Relaxed structures: Zn0.5625Cd0.4375Se/Zn0.625Cd0.3125Mg0.0625Se on Zn0.625Cd0.375Se(001)

Each layer is strained to the substrate's lattice, and an alloy is one quasirandom cell.

Bulk Zn0.625Cd0.3125Mg0.0625Se, strained in its (001) plane (Zn0.625Cd0.3125Mg0.0625Se), relaxed in r2SCAN+rVV10:
{"group": "Pm", "cell": {"a": 8.235, "b": 8.235, "c": 11.584, "beta": 90.0}, "sites": [["Cd", "1a", 0.2464, 0, 0.8065], ["Cd", "1a", 0.7583, 0, 0.3176], ["Cd", "1b", 0.7524, 0.5, 0.8074], ["Cd", "2c", 0.4962, 0.2554, 0.0658], ["Mg", "1a", 0.7535, 0, 0.8082], ["Se", "1a", 0.016, 0, 0.1821], ["Se", "1a", 0.4873, 0, 0.1992], ["Se", "1a", 0.5059, 0, 0.673], ["Se", "1a", 0.9931, 0, 0.6692], ["Se", "1b", 0.0002, 0.5, 0.1925], ["Se", "1b", 0.0131, 0.5, 0.6763], ["Se", "1b", 0.4853, 0.5, 0.6804], ["Se", "1b", 0.5005, 0.5, 0.2095], ["Se", "2c", 0.2364, 0.2643, 0.9349], ["Se", "2c", 0.2479, 0.2496, 0.4362], ["Se", "2c", 0.7511, 0.2641, 0.4456], ["Se", "2c", 0.7636, 0.2441, 0.9431], ["Zn", "1a", 0.2453, 0, 0.3179], ["Zn", "1b", 0.2449, 0.5, 0.3182], ["Zn", "1b", 0.2452, 0.5, 0.8067], ["Zn", "1b", 0.7558, 0.5, 0.318], ["Zn", "2c", 0.0036, 0.2532, 0.5577], ["Zn", "2c", 0.0039, 0.2543, 0.0676], ["Zn", "2c", 0.4958, 0.2533, 0.5578]]}

A superlattice of the two layers (19 Cd, 1 Mg, 48 Se and 28 Zn atoms), relaxed in r2SCAN:
96
Lattice="8.235 0 0 0 8.235 0 0 0 35.0158" pbc="T T T"
Zn 0.035 0.036 0.689
Zn 4.081 0.041 0.691
Zn 0.04 4.076 0.7
Cd 4.073 4.069 0.692
Se 6.174 0.008 1.965
Se 2.058 0.114 2.092
Se 6.283 4.12 2.116
Se 1.948 3.993 2.251
Cd 2.045 6.227 3.646
Zn 2.034 1.989 3.658
Cd 6.183 2.006 3.671
Cd 6.191 6.241 3.659
Se 3.992 1.943 5.135
Se 0.113 1.93 5.161
Se 0.003 6.28 5.293
Se 4.115 6.28 5.268
Zn 0.034 0.03 6.692
Zn 4.075 0.034 6.686
Cd 0.049 4.063 6.689
Cd 4.069 4.069 6.685
Se 6.182 0.119 8
Se 2.043 0.005 8.129
Se 6.176 4.001 8.233
Se 2.059 4.122 8.366
Zn 2.035 1.997 9.597
Zn 6.202 1.987 9.586
Zn 2.034 6.249 9.601
Cd 6.209 6.247 9.591
Se 4.12 1.933 10.899
Se 0.001 2.039 11
Se 4.006 6.286 11.026
Se 0.119 6.178 11.125
Zn 0.032 0.031 12.422
Zn 4.082 0.034 12.422
Zn 0.037 4.072 12.437
Cd 4.074 4.067 12.431
Se 6.173 0.007 13.7
Se 2.059 0.111 13.821
Se 6.284 4.119 13.856
Se 1.947 3.991 13.988
Zn 2.032 1.981 15.392
Cd 6.187 2.001 15.409
Cd 2.044 6.229 15.381
Cd 6.195 6.245 15.397
Se 0.115 1.92 16.905
Se 3.991 1.938 16.864
Se 0.006 6.298 17.038
Se 4.115 6.292 17
Zn 4.077 0.04 18.431
Cd 0.049 4.071 18.408
Cd 4.07 4.074 18.396
Zn 0.038 0.036 18.462
Se 6.167 0.135 19.761
Se 2.067 0.011 19.897
Se 6.172 4.009 19.942
Se 2.064 4.118 20.076
Zn 2.064 2.023 21.347
Zn 6.174 2.025 21.33
Zn 2.063 6.223 21.333
Cd 6.175 6.24 21.318
Se 4.126 2.046 22.705
Se 8.23 2.045 22.7
Se 0.115 6.186 22.803
Se 4.006 6.186 22.808
Zn 0.027 0.031 24.102
Zn 4.093 0.031 24.104
Zn 0.027 4.086 24.105
Zn 4.093 4.086 24.106
Se 6.177 4.172 25.434
Se 6.177 8.183 25.392
Se 2.06 0.112 25.471
Se 2.061 4.003 25.516
Zn 2.065 2.027 26.972
Cd 6.175 2.038 26.974
Cd 2.064 6.198 26.983
Mg 6.173 6.208 26.983
Se 0.12 1.964 28.448
Se 4.001 1.957 28.464
Se 8.182 6.284 28.535
Se 4.173 6.292 28.552
Zn 0.033 0.034 29.957
Zn 4.084 0.036 29.993
Cd 0.044 4.095 29.975
Cd 4.078 4.095 29.984
Se 6.194 0.134 31.293
Se 2.037 0.004 31.406
Se 6.182 4.02 31.533
Se 2.056 4.136 31.647
Zn 2.034 2.006 32.867
Zn 6.207 2.006 32.878
Zn 2.03 6.252 32.887
Cd 6.204 6.266 32.884
Se 4.116 1.935 34.178
Se 0.008 2.044 34.283
Se 4 6.292 34.313
Se 0.118 6.185 34.411
